Relaxed structures: Pm-3m LaPb3(110) on Fd-3m Ge(110)

2 cells of LaPb3(110) on 3 of Ge(110), with [1-10] along [1-1-2]; the film is strained by −0.4% and −0.4% in the plane and +0.7% along its normal. The learned potential PET-MAD placed the film on the substrate, for up to three pairs of terminations. DFT then relaxed up to 6 Å on each side of the interface, with the rest of the substrate held and the rest of the film rigid, and the same atoms of each slab alone.

The interface (66 Ge, 6 H, 8 La and 24 Pb atoms), relaxed in r2SCAN+rVV10:
104
Lattice="4.0008 5.658 0 -8.0016 5.658 0 0 0 50.4" pbc="T T F"
H 0.011 1.942 7.405
H -6 5.136 7.401
H -1.999 5.136 7.401
H 2.002 5.136 7.401
H -3.99 7.6 7.405
H 0.011 7.6 7.405
Ge -3.997 2.852 8.647
Ge 0.004 2.852 8.647
Ge -1.997 4.229 8.647
Ge 2.004 4.229 8.647
Ge -3.997 8.509 8.647
Ge -1.997 9.887 8.647
Ge 0.004 1.418 10.618
Ge -5.998 5.659 10.618
Ge -1.997 5.659 10.618
Ge 2.004 5.659 10.618
Ge -3.997 7.076 10.618
Ge 0.004 7.076 10.618
Ge -3.999 2.829 12.621
Ge 0.002 2.829 12.621
Ge -5.999 4.246 12.62
Ge -1.998 4.246 12.62
Ge 2.003 4.246 12.62
Ge -3.999 8.487 12.621
Ge 0 1.415 14.621
Ge -6.001 5.658 14.621
Ge -2 5.658 14.621
Ge 2 5.658 14.621
Ge -4.001 7.072 14.621
Ge 0 7.072 14.621
Ge -4.001 2.829 16.622
Ge 0 2.829 16.622
Ge -6.001 4.244 16.622
Ge -2 4.244 16.622
Ge 2 4.244 16.622
Ge -4.001 8.487 16.622
Ge 0 1.415 18.622
Ge -6.001 5.658 18.622
Ge -2 5.658 18.622
Ge 2 5.658 18.622
Ge -4.001 7.072 18.622
Ge 0 7.072 18.622
Ge -4.001 2.829 20.622
Ge 0 2.829 20.622
Ge -6.001 4.244 20.622
Ge -2 4.244 20.622
Ge 2 4.244 20.622
Ge -4.001 8.487 20.622
Ge 0 1.415 22.623
Ge -6.001 5.658 22.623
Ge -2 5.658 22.623
Ge 2 5.658 22.623
Ge -4.001 7.072 22.623
Ge 0 7.072 22.623
Ge 0.015 2.836 24.621
Ge -1.996 4.245 24.649
Ge 2.012 4.247 24.593
Ge -4.011 8.479 24.597
Ge -0.007 8.484 24.649
Ge -2.017 9.894 24.622
Ge 1.989 5.704 26.539
Ge -3.992 7.027 26.549
Ge 0.001 1.442 26.647
Ge -6.003 5.628 26.65
Ge -1.996 5.626 26.689
Ge -0.01 7.098 26.685
Ge 0.001 3.097 28.517
Ge -2.006 9.621 28.513
Ge 2.175 4.413 28.57
Ge -4.181 8.323 28.583
Ge -2.102 4.515 28.942
Ge 0.097 8.201 28.94
Pb -0.879 1.835 30.829
Pb -5.141 5.157 30.862
La -2.681 7.499 30.942
La 0.687 5.138 30.966
Pb -6.026 7.831 32.499
Pb -3.987 10.481 32.498
Pb -2.025 4.787 32.759
Pb 0.017 7.862 32.755
La -1.002 2.058 34.375
La -5.007 4.93 34.377
Pb 0.985 4.907 34.43
Pb -2.997 7.741 34.417
Pb -2.003 4.907 36.138
Pb -6.003 7.736 36.138
Pb -0.002 7.736 36.138
Pb -4.003 10.565 36.138
Pb -1.002 2.078 37.889
Pb -5.003 4.907 37.889
La 0.998 4.907 37.889
La -3.003 7.736 37.889
Pb -1.986 4.927 39.645
Pb -0.008 7.725 39.645
Pb -5.987 7.756 39.645
Pb -4.009 10.554 39.645
La -1.002 2.081 41.261
La -5.002 4.91 41.261
Pb 1.005 4.91 41.609
Pb -2.996 7.739 41.609
Pb -1.947 4.979 43.043
Pb -5.947 7.808 43.043
Pb -0.047 7.671 43.057
Pb -4.048 10.5 43.057

The strained slab of Pm-3m LaPb3(110) alone (8 La and 24 Pb atoms), relaxed in r2SCAN+rVV10:
32
Lattice="4.0008 5.658 0 -8.0016 5.658 0 0 0 25.6" pbc="T T F"
Pb -1.002 2.074 6.674
Pb -5.004 4.904 6.674
La 0.992 4.908 7.141
La -3.008 7.737 7.141
Pb -2.078 4.807 8.422
Pb -6.079 7.636 8.423
Pb 0.066 7.84 8.418
Pb -3.935 10.669 8.419
La -1.006 2.08 10.302
La -5.008 4.909 10.302
Pb 0.996 4.908 10.394
Pb -3.005 7.736 10.394
Pb -2.006 4.91 12.02
Pb -6.007 7.739 12.02
Pb -0.006 7.739 12.02
Pb -4.007 10.568 12.02
Pb -1.006 2.081 13.772
Pb -5.007 4.91 13.772
La 0.994 4.91 13.772
La -3.007 7.739 13.772
Pb -1.99 4.929 15.528
Pb -0.012 7.727 15.528
Pb -5.99 7.758 15.528
Pb -4.013 10.556 15.528
La -1.005 2.083 17.143
La -5.006 4.912 17.143
Pb 1.001 4.912 17.491
Pb -3 7.741 17.491
Pb -1.95 4.982 18.925
Pb -0.051 7.673 18.94
Pb -5.951 7.811 18.925
Pb -4.052 10.502 18.94

The interface (66 Ge, 6 H, 8 La and 24 Pb atoms), relaxed in r2SCAN+rVV10:
104
Lattice="4.0008 5.658 0 -8.0016 5.658 0 0 0 50.4" pbc="T T F"
H 0.011 1.942 7.131
H -6 5.136 7.128
H -1.999 5.136 7.128
H 2.002 5.136 7.128
H -3.99 7.6 7.131
H 0.011 7.6 7.131
Ge -3.997 2.852 8.373
Ge 0.004 2.852 8.373
Ge -1.997 4.229 8.373
Ge 2.004 4.229 8.373
Ge -3.997 8.509 8.373
Ge -1.997 9.887 8.373
Ge 0.004 1.418 10.344
Ge -5.998 5.659 10.345
Ge -1.997 5.659 10.345
Ge 2.004 5.659 10.345
Ge -3.997 7.076 10.344
Ge 0.004 7.076 10.344
Ge -3.999 2.829 12.347
Ge 0.002 2.829 12.347
Ge -5.999 4.246 12.347
Ge -1.998 4.246 12.347
Ge 2.003 4.246 12.347
Ge -3.999 8.487 12.347
Ge 0 1.415 14.348
Ge -6.001 5.658 14.348
Ge -2 5.658 14.348
Ge 2 5.658 14.348
Ge -4.001 7.072 14.348
Ge 0 7.072 14.348
Ge -4.001 2.829 16.348
Ge 0 2.829 16.348
Ge -6.001 4.244 16.348
Ge -2 4.244 16.348
Ge 2 4.244 16.348
Ge -4.001 8.487 16.348
Ge 0 1.415 18.348
Ge -6.001 5.658 18.348
Ge -2 5.658 18.348
Ge 2 5.658 18.348
Ge -4.001 7.072 18.348
Ge 0 7.072 18.348
Ge -4.001 2.829 20.349
Ge 0 2.829 20.349
Ge -6.001 4.244 20.349
Ge -2 4.244 20.349
Ge 2 4.244 20.349
Ge -4.001 8.487 20.349
Ge 0 1.415 22.349
Ge -6.001 5.658 22.349
Ge -2 5.658 22.349
Ge 2 5.658 22.349
Ge -4.001 7.072 22.349
Ge 0 7.072 22.349
Ge 0.015 2.827 24.336
Ge -2.007 4.207 24.308
Ge -3.998 8.527 24.309
Ge -5.983 4.264 24.386
Ge 2.004 4.264 24.372
Ge -0.005 8.451 24.385
Ge -2.011 5.66 26.261
Ge -3.995 7.104 26.27
Ge 0.009 1.433 26.352
Ge 2.018 5.621 26.429
Ge -5.974 5.668 26.437
Ge 0.01 7.053 26.421
Ge -2.182 4.174 28.209
Ge -0.009 2.994 28.279
Ge -3.944 8.535 28.253
Ge -5.86 4.204 28.451
Ge 2.032 4.375 28.612
Ge -0.009 8.177 28.64
Pb -2.728 6.446 29.808
Pb -0.437 0.964 30.078
Pb -5.575 5.751 30.899
La 0.247 6.125 31.185
La -4.043 9.088 31.32
Pb -1.987 3.379 31.457
Pb 0.993 3.214 32.982
Pb -0.877 8.971 33.043
Pb -2.857 6.163 33.13
Pb 3.023 6.118 33.258
Pb 0.085 6.05 34.813
La -5.931 6.124 34.848
Pb -3.933 8.959 34.856
La -1.91 3.267 34.961
Pb 1.077 3.271 36.603
Pb -2.924 6.1 36.603
Pb 3.077 6.1 36.603
Pb -0.924 8.929 36.603
Pb -1.91 3.286 38.281
Pb -5.911 6.115 38.281
La 0.085 6.119 38.318
La -3.916 8.948 38.318
Pb 1.07 3.263 40.042
Pb -2.931 6.092 40.042
Pb 2.983 5.963 40.123
Pb -1.017 8.792 40.123
La -1.906 3.3 41.617
La -5.907 6.129 41.617
Pb 0.09 6.13 42.212
Pb -3.911 8.959 42.212
Pb 3.119 6.167 43.268
Pb -0.881 8.996 43.268

The strained slab of Pm-3m LaPb3(110) alone (8 La and 24 Pb atoms), relaxed in r2SCAN+rVV10:
32
Lattice="4.0008 5.658 0 -8.0016 5.658 0 0 0 26.88" pbc="T T F"
Pb 1.042 3.174 6.803
Pb -2.959 6.003 6.803
Pb -1.936 3.207 7.814
Pb -5.936 6.036 7.814
La 0.14 6.136 8.369
La -3.861 8.965 8.369
Pb 1.071 3.206 9.948
Pb -2.93 6.035 9.948
Pb 3.117 6.1 10.024
Pb -0.884 8.929 10.024
La -1.855 3.312 11.727
La -5.856 6.141 11.727
Pb 0.148 6.144 11.748
Pb -3.853 8.973 11.748
Pb 1.12 3.276 13.449
Pb -2.881 6.104 13.449
Pb 3.12 6.104 13.449
Pb -0.881 8.934 13.449
Pb -1.867 3.291 15.127
Pb -5.868 6.12 15.127
La 0.128 6.123 15.165
La -3.873 8.952 15.165
Pb 1.113 3.267 16.888
Pb -2.888 6.096 16.888
Pb 3.027 5.967 16.97
Pb -0.974 8.796 16.97
La -1.863 3.304 18.464
La -5.864 6.133 18.464
Pb 0.133 6.134 19.059
Pb -3.868 8.963 19.059
Pb 3.162 6.171 20.114
Pb -0.838 9 20.114

The interface (66 Ge, 6 H, 8 La and 24 Pb atoms), relaxed in r2SCAN+rVV10:
104
Lattice="4.0008 5.658 0 -8.0016 5.658 0 0 0 50.4" pbc="T T F"
H 0.011 1.942 7.215
H -6 5.136 7.212
H -1.999 5.136 7.212
H 2.002 5.136 7.212
H -3.99 7.6 7.215
H 0.011 7.6 7.215
Ge -3.997 2.852 8.457
Ge 0.004 2.852 8.457
Ge -1.997 4.229 8.457
Ge 2.004 4.229 8.457
Ge -3.997 8.509 8.457
Ge -1.997 9.887 8.457
Ge 0.004 1.418 10.428
Ge -5.998 5.659 10.429
Ge -1.997 5.659 10.429
Ge 2.004 5.659 10.429
Ge -3.997 7.076 10.428
Ge 0.004 7.076 10.428
Ge -3.999 2.829 12.431
Ge 0.002 2.829 12.431
Ge -5.999 4.246 12.431
Ge -1.998 4.246 12.431
Ge 2.003 4.246 12.431
Ge -3.999 8.487 12.431
Ge 0 1.415 14.432
Ge -6.001 5.658 14.432
Ge -2 5.658 14.432
Ge 2 5.658 14.432
Ge -4.001 7.072 14.432
Ge 0 7.072 14.432
Ge -4.001 2.829 16.432
Ge 0 2.829 16.432
Ge -6.001 4.244 16.432
Ge -2 4.244 16.432
Ge 2 4.244 16.432
Ge -4.001 8.487 16.432
Ge 0 1.415 18.432
Ge -6.001 5.658 18.432
Ge -2 5.658 18.432
Ge 2 5.658 18.432
Ge -4.001 7.072 18.432
Ge 0 7.072 18.432
Ge -4.001 2.829 20.433
Ge 0 2.829 20.433
Ge -6.001 4.244 20.433
Ge -2 4.244 20.433
Ge 2 4.244 20.433
Ge -4.001 8.487 20.433
Ge 0 1.415 22.433
Ge -6.001 5.658 22.433
Ge -2 5.658 22.433
Ge 2 5.658 22.433
Ge -4.001 7.072 22.433
Ge 0 7.072 22.433
Ge -0.023 2.829 24.417
Ge -5.973 4.249 24.418
Ge 1.981 4.237 24.424
Ge -2.018 4.25 24.446
Ge -3.993 8.525 24.415
Ge 0.001 8.461 24.479
Ge -0.031 1.344 26.358
Ge -5.964 5.72 26.369
Ge 1.937 5.66 26.409
Ge -3.971 7.117 26.396
Ge -2.014 5.668 26.453
Ge -0.038 7.109 26.552
Ge -0.089 2.853 28.238
Ge -5.872 4.25 28.287
Ge 1.967 4.186 28.358
Ge -3.936 8.602 28.352
Ge -2.098 4.244 28.451
Ge 0.004 8.306 28.763
Pb -0.646 1.942 30.779
Pb 1.276 5.055 30.85
Pb -5.182 5.25 30.829
Pb -3.226 7.766 30.858
Pb -1.895 4.93 31.189
La -0.018 7.853 32.219
Pb -5.998 7.918 32.473
La -3.947 10.628 32.802
Pb -1.052 2.262 34.257
Pb -4.872 4.958 34.255
Pb 0.982 5.136 34.325
Pb -2.856 7.807 34.355
La -1.975 5.018 36.017
La -5.975 7.847 36.017
Pb 0.026 7.847 36.017
Pb -3.975 10.676 36.017
Pb -0.974 2.189 37.769
Pb -4.975 5.018 37.769
Pb 1.026 5.018 37.769
Pb -2.975 7.847 37.769
Pb -1.972 5.013 39.354
Pb -5.972 7.842 39.354
La 0.02 7.847 39.471
La -3.981 10.676 39.471
Pb -1.059 2.069 41.377
Pb -5.06 4.898 41.377
Pb 1.11 5.136 41.381
Pb -2.891 7.965 41.381
La -1.978 5.02 42.58
La -5.978 7.849 42.58
Pb 0.037 7.845 43.126
Pb -3.964 10.674 43.126

The strained slab of Pm-3m LaPb3(110) alone (8 La and 24 Pb atoms), relaxed in r2SCAN+rVV10:
32
Lattice="4.0008 5.658 0 -8.0016 5.658 0 0 0 25.6" pbc="T T F"
Pb -0.928 2.418 6.671
Pb 0.967 5.103 6.66
Pb -4.929 5.247 6.671
Pb -3.034 7.932 6.66
Pb -1.981 5.173 8.109
Pb -5.981 8.002 8.109
La 0.014 8.003 8.462
La -3.987 10.832 8.462
Pb -0.973 2.36 10.084
Pb -4.974 5.189 10.084
Pb 1.01 5.164 10.086
Pb -2.991 7.993 10.086
La -1.985 5.173 11.831
La -5.986 8.002 11.831
Pb 0.015 8.002 11.831
Pb -3.985 10.831 11.831
Pb -0.985 2.344 13.583
Pb -4.986 5.173 13.583
Pb 1.016 5.173 13.583
Pb -2.985 8.002 13.583
Pb -1.982 5.168 15.169
Pb -5.983 7.997 15.169
La 0.01 8.001 15.286
La -3.991 10.83 15.286
Pb -1.069 2.224 17.191
Pb -5.07 5.053 17.191
Pb 1.099 5.29 17.195
Pb -2.902 8.119 17.195
La -1.988 5.174 18.394
La -5.989 8.003 18.394
Pb 0.027 7.999 18.94
Pb -3.974 10.828 18.94
